Relaxed point defects in KRbSi2 (P23)

Each is one defect in a periodic cell, named by the atoms that it adds and removes. Nearby atoms may have rearranged, and its site needn't be the most stable one. Unless it was free, the lattice is the bulk crystal's, which may come from another functional.

One K vacancy (K15Rb16Si32, net moment 1 μB), relaxed in r2SCAN:
63
Lattice="12.869 0 0 0 12.869 0 12.869 12.869 12.869" pbc="T T T"
Si 3.96 5.592 0.717
K 8.642 11.068 0.849
Si 0.875 0.875 0.875
Si 2.312 7.311 0.907
Si 12.047 12.025 0.874
K 4.359 1.866 0.982
Si 10.627 5.658 1.025
Si 8.931 7.351 0.954
K 12.078 8.564 1.833
K 13.851 4.359 1.866
Rb 5.638 8.279 2.132
Rb 10.737 2.205 2.204
Rb 2.204 10.737 2.205
Si 5.746 11.902 2.266
Si 7.311 13.776 2.312
Rb 6.99 4.639 2.41
Si 7.469 12.011 3.931
Si 5.592 13.586 3.96
K 11.154 12.011 4.32
K 8.657 8.598 4.395
K 14.735 13.851 4.359
Rb 10.797 5.643 4.649
Rb 15.279 6.99 4.639
Si 12.261 8.883 5.466
Rb 17.518 10.797 5.643
Rb 8.279 15.001 5.638
Si 13.586 16.829 5.592
Si 5.768 7.414 5.673
Si 13.894 10.627 5.658
Si 11.902 15.135 5.746
Si 7.414 18.542 5.768
Rb 17.509 15.279 6.99
Si 12.021 10.522 7.215
Rb 8.27 10.88 7.28
Si 13.776 15.181 7.311
Si 7.43 7.43 7.43
Si 13.823 8.931 7.351
Si 18.542 18.637 7.414
Si 12.011 16.801 7.469
Rb 15.001 18.507 8.279
Rb 10.88 20.149 8.27
K 17.264 8.657 8.598
K 14.702 12.078 8.564
K 11.068 13.718 8.642
K 21.467 17.264 8.657
Si 18.335 12.261 8.883
Si 20.22 13.823 8.931
Si 20.084 12.021 10.522
Si 18.527 13.894 10.627
Rb 10.716 10.716 10.716
Rb 15.074 15.073 10.737
Rb 18.513 17.518 10.797
Rb 20.149 21.139 10.88
K 13.718 21.511 11.068
K 12.011 17.189 11.154
Si 15.135 18.615 11.902
Si 13.743 12.047 12.025
Si 24.894 13.743 12.047
Si 23.391 20.084 12.021
Si 16.801 20.338 12.011
K 17.189 24.023 12.011
K 21.433 14.702 12.078
Si 21.752 18.335 12.261
